Relaxed surfaces of Cu13Si2 (P-1)

Miller indices refer to the conventional cell with roughly a = 4.5 Å, b = 6.3 Å, c = 6.8 Å, alpha = 70.7°, beta = 83.6°, gamma = 88.4°. A slab's termination, or an adsorbate's site, needn't be the most stable one. Unless it was free, the lattice is the bulk crystal's, which may come from another functional.

A (031) slab with CH3 added as an adsorbate (1 C, 104 Cu, 3 H and 16 Si atoms), relaxed in RPBE with the first 60 atoms held:
124
Lattice="8.9971 0 0 -2.0625 19.4887 0 0 0 20.6725" pbc="T T F"
Cu 2.347 1.145 5.902
Cu 6.846 1.145 5.902
Cu 2.361 3.674 5.908
Cu 6.859 3.674 5.908
Cu 0.121 4.95 5.894
Cu 4.62 4.95 5.894
Cu 2.388 6.318 5.93
Cu 6.887 6.318 5.93
Cu 0.136 7.592 5.909
Cu 4.635 7.592 5.909
Cu 2.383 8.941 5.942
Cu 6.881 8.941 5.942
Cu 0.125 10.241 5.89
Cu 4.623 10.241 5.89
Cu 2.419 11.581 5.901
Cu 6.918 11.581 5.901
Cu 0.196 12.881 5.907
Cu 4.695 12.881 5.907
Cu 0.142 15.514 5.901
Cu 4.64 15.514 5.901
Si 2.436 16.777 5.854
Si 6.934 16.777 5.854
Cu 0.262 18.039 5.86
Cu 4.761 18.039 5.86
Cu -1.984 19.322 5.878
Cu 2.515 19.322 5.878
Si 0.091 2.385 5.959
Si 4.59 2.385 5.959
Cu 2.426 14.248 5.956
Cu 6.925 14.248 5.956
Si 3.131 10.258 7.929
Si 7.629 10.258 7.929
Cu 0.853 1.07 8.019
Cu 5.352 1.07 8.019
Cu 0.833 3.689 8.009
Cu 5.332 3.689 8.009
Cu 3.118 5.04 8.007
Cu 7.616 5.04 8.007
Cu 0.899 6.323 7.983
Cu 5.397 6.323 7.983
Cu 0.845 8.956 8.039
Cu 5.343 8.956 8.039
Cu 0.952 11.522 8.021
Cu 5.45 11.522 8.021
Cu -1.295 12.819 8.038
Cu 3.203 12.819 8.038
Cu 1.062 16.665 8.024
Cu 5.56 16.665 8.024
Cu -1.214 17.944 7.996
Cu 3.284 17.944 7.996
Cu 1.026 19.279 8.045
Cu 5.525 19.279 8.045
Cu 3.111 2.408 8.071
Cu 7.61 2.408 8.071
Cu 3.139 7.678 8.075
Cu 7.638 7.678 8.075
Cu 0.96 14.113 8.061
Cu 5.459 14.113 8.061
Si -1.233 15.38 8.088
Si 3.266 15.38 8.088
Cu 6.035 2.402 10.146
Si 3.832 3.68 10.101
Si 8.327 3.703 10.06
Cu 1.657 4.948 10.108
Cu 6.152 4.948 10.108
Cu -0.583 6.238 10.133
Cu 3.913 6.237 10.134
Cu 1.669 7.537 10.149
Cu 1.773 10.106 10.129
Cu 6.272 10.106 10.128
Cu -0.521 11.386 10.096
Cu 3.976 11.386 10.092
Cu -0.505 16.667 10.102
Cu 3.999 16.668 10.106
Cu -0.495 19.295 10.125
Cu 4.013 19.287 10.134
Cu 3.804 1.127 10.183
Cu 8.306 1.144 10.176
Cu 1.527 2.414 10.154
Cu 6.166 7.537 10.151
Si -0.512 8.804 10.237
Si 3.985 8.805 10.235
Cu 1.717 12.742 10.186
Cu 6.215 12.742 10.186
Cu -0.504 14.029 10.167
Cu 3.995 14.027 10.165
Cu 1.779 15.384 10.161
Cu 6.277 15.386 10.162
Cu 1.749 18.004 10.15
Cu 6.254 18.015 10.161
Cu 7.033 3.5 12.249
Cu 0.205 4.727 12.197
Cu 4.7 4.787 12.205
Cu 0.235 10.116 12.226
Cu 4.733 10.116 12.222
Cu 0.221 12.746 12.239
Cu 4.721 12.746 12.237
Si 2.503 16.696 12.214
Si 7.003 16.7 12.21
Cu 6.855 1.029 12.328
Cu 2.306 1.052 12.311
Si 4.673 2.277 12.323
Cu 2.459 3.538 12.305
Cu 2.419 6.166 12.259
Cu 6.933 6.152 12.259
Cu 0.202 7.464 12.26
Cu 4.704 7.466 12.264
Cu 2.497 8.808 12.274
Cu 6.994 8.808 12.272
Cu 2.476 11.468 12.255
Cu 6.974 11.468 12.256
Cu 2.489 14.122 12.275
Cu 6.989 14.124 12.272
Cu 0.25 15.405 12.266
Cu 4.747 15.399 12.265
Cu 0.242 17.938 12.262
Cu 4.76 17.93 12.274
Cu 2.518 19.244 12.288
Cu -1.976 19.305 12.291
Si 0.199 2.303 13.047
C 0.233 2.269 14.983
H 8.56 1.486 15.364
H 1.247 2.072 15.357
H -0.103 3.238 15.378

A (031) slab with CH3 added as an adsorbate (1 C, 104 Cu, 3 H and 16 Si atoms), relaxed in RPBE with the first 60 atoms held:
124
Lattice="8.9971 0 0 -2.0625 19.4887 0 0 0 20.6725" pbc="T T F"
Cu 2.347 1.145 5.902
Cu 6.846 1.145 5.902
Cu 2.361 3.674 5.908
Cu 6.859 3.674 5.908
Cu 0.121 4.95 5.894
Cu 4.62 4.95 5.894
Cu 2.388 6.318 5.93
Cu 6.887 6.318 5.93
Cu 0.136 7.592 5.909
Cu 4.635 7.592 5.909
Cu 2.383 8.941 5.942
Cu 6.881 8.941 5.942
Cu 0.125 10.241 5.89
Cu 4.623 10.241 5.89
Cu 2.419 11.581 5.901
Cu 6.918 11.581 5.901
Cu 0.196 12.881 5.907
Cu 4.695 12.881 5.907
Cu 0.142 15.514 5.901
Cu 4.64 15.514 5.901
Si 2.436 16.777 5.854
Si 6.934 16.777 5.854
Cu 0.262 18.039 5.86
Cu 4.761 18.039 5.86
Cu -1.984 19.322 5.878
Cu 2.515 19.322 5.878
Si 0.091 2.385 5.959
Si 4.59 2.385 5.959
Cu 2.426 14.248 5.956
Cu 6.925 14.248 5.956
Si 3.131 10.258 7.929
Si 7.629 10.258 7.929
Cu 0.853 1.07 8.019
Cu 5.352 1.07 8.019
Cu 0.833 3.689 8.009
Cu 5.332 3.689 8.009
Cu 3.118 5.04 8.007
Cu 7.616 5.04 8.007
Cu 0.899 6.323 7.983
Cu 5.397 6.323 7.983
Cu 0.845 8.956 8.039
Cu 5.343 8.956 8.039
Cu 0.952 11.522 8.021
Cu 5.45 11.522 8.021
Cu -1.295 12.819 8.038
Cu 3.203 12.819 8.038
Cu 1.062 16.665 8.024
Cu 5.56 16.665 8.024
Cu -1.214 17.944 7.996
Cu 3.284 17.944 7.996
Cu 1.026 19.279 8.045
Cu 5.525 19.279 8.045
Cu 3.111 2.408 8.071
Cu 7.61 2.408 8.071
Cu 3.139 7.678 8.075
Cu 7.638 7.678 8.075
Cu 0.96 14.113 8.061
Cu 5.459 14.113 8.061
Si -1.233 15.38 8.088
Si 3.266 15.38 8.088
Cu 1.542 2.396 10.147
Cu 6.04 2.397 10.149
Si 3.84 3.687 10.09
Si 8.334 3.683 10.083
Cu 1.655 4.944 10.102
Cu 6.144 4.947 10.096
Cu 3.909 6.248 10.122
Cu 6.282 10.102 10.15
Cu -0.52 11.382 10.122
Cu 3.969 11.388 10.077
Cu -0.505 16.662 10.103
Cu 3.992 16.663 10.105
Cu -0.485 19.275 10.127
Cu 4.013 19.277 10.128
Cu 3.817 1.124 10.177
Cu 8.316 1.122 10.177
Cu -0.585 6.251 10.158
Cu 1.642 7.542 10.165
Cu 6.184 7.552 10.177
Si -0.518 8.817 10.162
Si 3.993 8.811 10.193
Cu 1.746 10.11 10.153
Cu 1.714 12.75 10.18
Cu 6.203 12.755 10.168
Cu -0.51 14.031 10.161
Cu 3.986 14.034 10.161
Cu 1.774 15.385 10.163
Cu 6.272 15.387 10.161
Cu 1.752 17.998 10.155
Cu 6.249 17.999 10.154
Cu 0.181 4.807 12.206
Cu 4.67 4.803 12.212
Cu 6.891 6.126 12.239
Cu 2.414 6.182 12.246
Cu 4.701 7.471 12.249
Cu 2.544 8.821 12.228
Cu 4.735 10.135 12.202
Cu 2.473 11.472 12.244
Cu 6.952 11.535 12.226
Cu 0.226 12.755 12.233
Cu 4.707 12.756 12.231
Si 2.505 16.681 12.225
Si 7.005 16.683 12.219
Cu 2.347 1.023 12.313
Cu 6.846 1.022 12.316
Si 0.174 2.284 12.321
Si 4.671 2.277 12.324
Cu 2.462 3.543 12.269
Cu 6.961 3.537 12.272
Cu 0.181 7.503 12.306
Cu 7.019 8.823 12.31
Cu 0.217 10.096 12.274
Cu 2.487 14.123 12.276
Cu 6.986 14.137 12.276
Cu 0.249 15.396 12.269
Cu 4.743 15.398 12.267
Cu 0.257 17.921 12.276
Cu 4.755 17.923 12.277
Cu -1.97 19.232 12.297
Cu 2.528 19.23 12.299
C -0.575 8.832 14.036
H -0.065 7.942 14.447
H -0.04 9.709 14.443
H 7.417 8.846 14.493

A (031) slab (104 Cu and 16 Si atoms), relaxed in RPBE with the first 60 atoms held:
120
Lattice="8.9971 0 0 -2.0625 19.4887 0 0 0 20.6725" pbc="T T F"
Cu 2.347 1.145 5.902
Cu 6.846 1.145 5.902
Cu 2.361 3.674 5.908
Cu 6.859 3.674 5.908
Cu 0.121 4.95 5.894
Cu 4.62 4.95 5.894
Cu 2.388 6.318 5.93
Cu 6.887 6.318 5.93
Cu 0.136 7.592 5.909
Cu 4.635 7.592 5.909
Cu 2.383 8.941 5.942
Cu 6.881 8.941 5.942
Cu 0.125 10.241 5.89
Cu 4.623 10.241 5.89
Cu 2.419 11.581 5.901
Cu 6.918 11.581 5.901
Cu 0.196 12.881 5.907
Cu 4.695 12.881 5.907
Cu 0.142 15.514 5.901
Cu 4.64 15.514 5.901
Si 2.436 16.777 5.854
Si 6.934 16.777 5.854
Cu 0.262 18.039 5.86
Cu 4.761 18.039 5.86
Cu -1.984 19.322 5.878
Cu 2.515 19.322 5.878
Si 0.091 2.385 5.959
Si 4.59 2.385 5.959
Cu 2.426 14.248 5.956
Cu 6.925 14.248 5.956
Si 3.131 10.258 7.929
Si 7.629 10.258 7.929
Cu 0.853 1.07 8.019
Cu 5.352 1.07 8.019
Cu 0.833 3.689 8.009
Cu 5.332 3.689 8.009
Cu 3.118 5.04 8.007
Cu 7.616 5.04 8.007
Cu 0.899 6.323 7.983
Cu 5.397 6.323 7.983
Cu 0.845 8.956 8.039
Cu 5.343 8.956 8.039
Cu 0.952 11.522 8.021
Cu 5.45 11.522 8.021
Cu -1.295 12.819 8.038
Cu 3.203 12.819 8.038
Cu 1.062 16.665 8.024
Cu 5.56 16.665 8.024
Cu -1.214 17.944 7.996
Cu 3.284 17.944 7.996
Cu 1.026 19.279 8.045
Cu 5.525 19.279 8.045
Cu 3.111 2.408 8.071
Cu 7.61 2.408 8.071
Cu 3.139 7.678 8.075
Cu 7.638 7.678 8.075
Cu 0.96 14.113 8.061
Cu 5.459 14.113 8.061
Si -1.233 15.38 8.088
Si 3.266 15.38 8.088
Cu 1.543 2.397 10.145
Cu 6.042 2.396 10.144
Si 3.842 3.685 10.088
Si 8.341 3.686 10.085
Cu 1.653 4.948 10.109
Cu 6.151 4.948 10.109
Cu -0.591 6.243 10.131
Cu 3.908 6.242 10.131
Cu 1.663 7.541 10.147
Cu 6.161 7.541 10.147
Cu 1.77 10.108 10.128
Cu 6.269 10.108 10.128
Cu -0.524 11.388 10.093
Cu 3.975 11.387 10.093
Cu -0.502 16.658 10.103
Cu 3.996 16.658 10.102
Cu -0.483 19.275 10.126
Cu 4.015 19.275 10.126
Cu 3.817 1.122 10.175
Cu 8.317 1.122 10.174
Si -0.516 8.811 10.234
Si 3.982 8.81 10.234
Cu 1.715 12.741 10.186
Cu 6.214 12.741 10.186
Cu -0.505 14.025 10.165
Cu 3.993 14.025 10.166
Cu 1.779 15.378 10.161
Cu 6.277 15.379 10.161
Cu 1.754 17.994 10.154
Cu 6.252 17.994 10.154
Cu 0.183 4.811 12.21
Cu 4.683 4.812 12.213
Cu 0.231 10.119 12.226
Cu 4.729 10.119 12.226
Cu 0.221 12.743 12.24
Cu 4.72 12.743 12.24
Si 2.508 16.674 12.218
Si 7.007 16.675 12.217
Cu 2.345 1.027 12.307
Cu 6.844 1.026 12.307
Si 0.175 2.283 12.32
Si 4.673 2.284 12.317
Cu 2.469 3.548 12.261
Cu 6.969 3.546 12.259
Cu 2.416 6.181 12.259
Cu 6.914 6.18 12.26
Cu 0.194 7.481 12.261
Cu 4.693 7.481 12.262
Cu 2.49 8.82 12.273
Cu 6.989 8.819 12.273
Cu 2.475 11.468 12.258
Cu 6.973 11.468 12.258
Cu 2.49 14.115 12.277
Cu 6.989 14.115 12.277
Cu 0.251 15.392 12.266
Cu 4.749 15.392 12.267
Cu 0.256 17.921 12.272
Cu 4.754 17.92 12.272
Cu -1.971 19.23 12.289
Cu 2.527 19.231 12.291

A (113) slab with CH3 added as an adsorbate (1 C, 52 Cu, 3 H and 8 Si atoms), relaxed in RPBE with the first 30 atoms held:
64
Lattice="7.7696 0 0 1.3985 11.2612 0 0 0 20.7319" pbc="T T F"
Cu 6.645 2.228 5.93
Cu 2.795 4.504 5.895
Cu 7.982 4.475 5.904
Si 4.107 6.742 5.85
Cu 6.687 6.74 5.926
Cu 1.527 6.787 5.896
Cu 2.852 8.942 5.907
Cu 5.447 8.952 5.859
Cu 1.56 11.167 5.943
Cu 6.77 11.16 5.918
Cu 1.486 2.22 5.951
Cu 4.086 2.215 5.979
Cu 5.349 4.564 5.999
Si 8.031 8.95 5.963
Cu 4.166 11.241 5.967
Si 1.501 3.747 7.928
Cu 0.186 1.446 8.01
Cu 5.386 1.437 8.016
Cu 6.68 3.758 8.046
Cu 2.891 5.982 8.017
Cu 4.179 8.166 7.996
Cu 5.446 10.463 8.024
Cu 2.76 1.504 8.135
Cu 4.069 3.702 8.138
Cu 8.035 5.952 8.053
Cu 1.566 8.237 8.106
Cu 6.77 8.201 8.057
Cu 8.056 10.437 8.075
Cu 2.91 10.451 8.054
Si 5.439 5.974 8.155
Si 6.673 0.703 10.035
Cu 8.087 2.941 10.09
Cu 1.615 5.151 10.103
Cu 4.19 9.677 10.127
Cu 1.47 0.666 10.211
Cu 4.091 0.695 10.177
Cu 5.467 2.893 10.194
Cu 4.187 5.204 10.221
Cu 6.76 5.212 10.215
Cu 2.858 7.47 10.184
Cu 5.482 7.475 10.158
Cu 8.09 7.453 10.216
Cu 6.763 9.71 10.167
Cu 1.569 9.763 10.232
Si 2.875 2.911 10.312
Cu 6.852 2.002 12.203
Cu 8.066 4.415 12.242
Cu 1.598 2.101 12.34
Cu 4.191 2.163 12.325
Cu 2.898 4.424 12.28
Cu 5.512 4.408 12.299
Cu 1.608 6.67 12.27
Cu 6.769 6.746 12.311
Cu 4.203 6.763 12.282
Cu 2.881 9.016 12.314
Si 5.513 8.964 12.26
Cu 4.236 11.122 12.333
Cu 6.904 11.163 12.276
Cu 8.11 8.97 12.367
Si 1.678 11.189 13.068
C 1.745 11.125 15.002
H 0.286 0.885 15.405
H 8.661 10.548 15.384
H 2.671 10.659 15.365

A (113) slab with CH3 added as an adsorbate (1 C, 52 Cu, 3 H and 8 Si atoms), relaxed in RPBE with the first 30 atoms held:
64
Lattice="7.7696 0 0 1.3985 11.2612 0 0 0 20.7319" pbc="T T F"
Cu 6.645 2.228 5.93
Cu 2.795 4.504 5.895
Cu 7.982 4.475 5.904
Si 4.107 6.742 5.85
Cu 6.687 6.74 5.926
Cu 1.527 6.787 5.896
Cu 2.852 8.942 5.907
Cu 5.447 8.952 5.859
Cu 1.56 11.167 5.943
Cu 6.77 11.16 5.918
Cu 1.486 2.22 5.951
Cu 4.086 2.215 5.979
Cu 5.349 4.564 5.999
Si 8.031 8.95 5.963
Cu 4.166 11.241 5.967
Si 1.501 3.747 7.928
Cu 0.186 1.446 8.01
Cu 5.386 1.437 8.016
Cu 6.68 3.758 8.046
Cu 2.891 5.982 8.017
Cu 4.179 8.166 7.996
Cu 5.446 10.463 8.024
Cu 2.76 1.504 8.135
Cu 4.069 3.702 8.138
Cu 8.035 5.952 8.053
Cu 1.566 8.237 8.106
Cu 6.77 8.201 8.057
Cu 8.056 10.437 8.075
Cu 2.91 10.451 8.054
Si 5.439 5.974 8.155
Si 6.712 0.691 10.071
Cu 8.089 2.945 10.072
Cu 1.637 5.143 10.121
Cu 4.214 9.682 10.116
Cu 1.496 0.673 10.21
Cu 4.119 0.707 10.157
Cu 5.465 2.923 10.214
Cu 4.189 5.199 10.206
Cu 6.751 5.21 10.231
Cu 2.882 7.452 10.195
Cu 5.471 7.46 10.183
Cu 8.103 7.45 10.186
Cu 1.6 9.75 10.224
Cu 6.773 9.704 10.167
Si 2.879 2.948 10.357
Cu 6.81 2.094 12.222
Cu 8.072 4.434 12.234
Cu 1.592 6.694 12.24
Cu 1.591 2.145 12.33
Cu 4.171 2.129 12.309
Cu 6.812 6.782 12.285
Cu 2.939 8.965 12.309
Si 5.524 8.964 12.253
Cu 4.258 11.118 12.333
Cu 6.871 11.172 12.29
Cu 2.939 4.449 12.371
Cu 5.494 4.442 12.378
Cu 4.227 6.712 12.364
Cu 8.119 8.976 12.363
Si 1.686 11.183 12.363
C 4.217 5.201 14.1
H 3.333 4.713 14.545
H 5.097 4.675 14.516
H 4.246 6.223 14.518

A (113) slab (52 Cu and 8 Si atoms), relaxed in RPBE with the first 30 atoms held:
60
Lattice="7.7696 0 0 1.3985 11.2612 0 0 0 20.7319" pbc="T T F"
Cu 6.645 2.228 5.93
Cu 2.795 4.504 5.895
Cu 7.982 4.475 5.904
Si 4.107 6.742 5.85
Cu 6.687 6.74 5.926
Cu 1.527 6.787 5.896
Cu 2.852 8.942 5.907
Cu 5.447 8.952 5.859
Cu 1.56 11.167 5.943
Cu 6.77 11.16 5.918
Cu 1.486 2.22 5.951
Cu 4.086 2.215 5.979
Cu 5.349 4.564 5.999
Si 8.031 8.95 5.963
Cu 4.166 11.241 5.967
Si 1.501 3.747 7.928
Cu 0.186 1.446 8.01
Cu 5.386 1.437 8.016
Cu 6.68 3.758 8.046
Cu 2.891 5.982 8.017
Cu 4.179 8.166 7.996
Cu 5.446 10.463 8.024
Cu 2.76 1.504 8.135
Cu 4.069 3.702 8.138
Cu 8.035 5.952 8.053
Cu 1.566 8.237 8.106
Cu 6.77 8.201 8.057
Cu 8.056 10.437 8.075
Cu 2.91 10.451 8.054
Si 5.439 5.974 8.155
Si 6.71 0.683 10.075
Cu 8.077 2.942 10.087
Cu 1.613 5.143 10.1
Cu 4.208 9.67 10.124
Cu 1.487 0.663 10.207
Cu 4.113 0.696 10.173
Cu 5.465 2.892 10.183
Cu 4.186 5.201 10.218
Cu 6.758 5.212 10.215
Cu 8.094 7.444 10.21
Cu 2.862 7.456 10.179
Cu 5.484 7.47 10.157
Cu 1.593 9.741 10.23
Cu 6.773 9.706 10.17
Si 2.875 2.907 10.291
Cu 6.796 2.092 12.235
Cu 8.058 4.434 12.249
Cu 1.585 2.147 12.318
Cu 4.166 2.176 12.318
Cu 2.89 4.429 12.277
Cu 5.499 4.419 12.303
Cu 1.607 6.672 12.267
Cu 4.207 6.743 12.284
Cu 6.77 6.749 12.313
Cu 2.919 8.969 12.318
Si 5.511 8.957 12.26
Cu 4.25 11.122 12.332
Cu 6.862 11.173 12.29
Cu 8.096 8.956 12.363
Si 1.672 11.184 12.367
